Relaxed structures: P63/mmc MoSe2(0001) on R-3c Ga2O3(0001)

7 cells of MoSe2(0001) on 3 of Ga2O3(0001), with [1-540] along [10-10]; the film is strained by −1.4% and −1.4% in the plane and +1.0% along its normal. The learned potential PET-MAD placed the film on the substrate, for up to three pairs of terminations. DFT then relaxed up to 6 Å on each side of the interface, with the rest of the substrate held and the rest of the film rigid, and the same atoms of each slab alone.

The strained slab of P63/mmc MoSe2(0001) alone (28 Mo and 56 Se atoms), relaxed in r2SCAN+rVV10:
84
Lattice="0 8.6351 0 -7.4782 -4.3175 0 0 0 38.4" pbc="T T F"
Se -6.499 -2.166 7.603
Se -3.294 -1.549 7.603
Se -5.43 0.918 7.603
Se -2.225 1.535 7.603
Se -4.362 4.002 7.603
Se -1.157 4.619 7.603
Se -0.089 7.703 7.603
Mo -6.854 -0.314 9.273
Mo -3.649 0.302 9.273
Mo -0.444 0.919 9.273
Mo -5.785 2.77 9.273
Mo -2.58 3.386 9.273
Mo -4.717 5.854 9.273
Mo -1.512 6.47 9.273
Se -6.498 -2.166 10.946
Se -3.293 -1.549 10.946
Se -5.43 0.918 10.946
Se -2.225 1.535 10.946
Se -4.362 4.002 10.946
Se -1.157 4.619 10.946
Se -0.088 7.703 10.946
Se -6.855 -0.32 14.213
Se -3.65 0.297 14.213
Se -0.445 0.914 14.213
Se -5.787 2.764 14.213
Se -2.582 3.381 14.213
Se -4.718 5.848 14.213
Se -1.513 6.465 14.213
Mo -6.5 -2.171 15.888
Mo -3.295 -1.554 15.888
Mo -5.431 0.913 15.888
Mo -2.226 1.53 15.888
Mo -4.363 3.997 15.888
Mo -1.158 4.614 15.888
Mo -0.09 7.698 15.888
Se -6.855 -0.32 17.563
Se -3.65 0.297 17.563
Se -0.445 0.914 17.563
Se -5.787 2.764 17.563
Se -2.582 3.381 17.563
Se -4.719 5.848 17.563
Se -1.514 6.465 17.563
Se -6.492 -2.164 20.843
Se -3.287 -1.547 20.843
Se -5.424 0.92 20.843
Se -2.219 1.537 20.843
Se -4.355 4.004 20.843
Se -1.15 4.621 20.843
Se -0.082 7.705 20.843
Mo -6.847 -0.314 22.517
Mo -3.642 0.303 22.517
Mo -0.437 0.92 22.517
Mo -5.778 2.77 22.517
Mo -2.574 3.387 22.517
Mo -4.71 5.854 22.517
Mo -1.505 6.471 22.517
Se -6.492 -2.163 24.191
Se -3.287 -1.546 24.191
Se -5.423 0.921 24.191
Se -2.218 1.538 24.191
Se -4.355 4.005 24.191
Se -1.15 4.622 24.191
Se -0.082 7.706 24.191
Se -6.85 -0.313 27.466
Se -3.645 0.304 27.466
Se -0.44 0.921 27.466
Se -5.782 2.771 27.466
Se -2.577 3.388 27.466
Se -4.714 5.855 27.466
Se -1.509 6.472 27.466
Mo -6.495 -2.163 29.131
Mo -3.29 -1.547 29.131
Mo -5.427 0.921 29.131
Mo -2.222 1.537 29.131
Mo -4.359 4.005 29.131
Mo -1.154 4.621 29.131
Mo -0.086 7.705 29.131
Se -6.853 -0.312 30.801
Se -3.648 0.305 30.801
Se -0.443 0.921 30.801
Se -5.785 2.772 30.801
Se -2.58 3.388 30.801
Se -4.716 5.856 30.801
Se -1.511 6.472 30.801
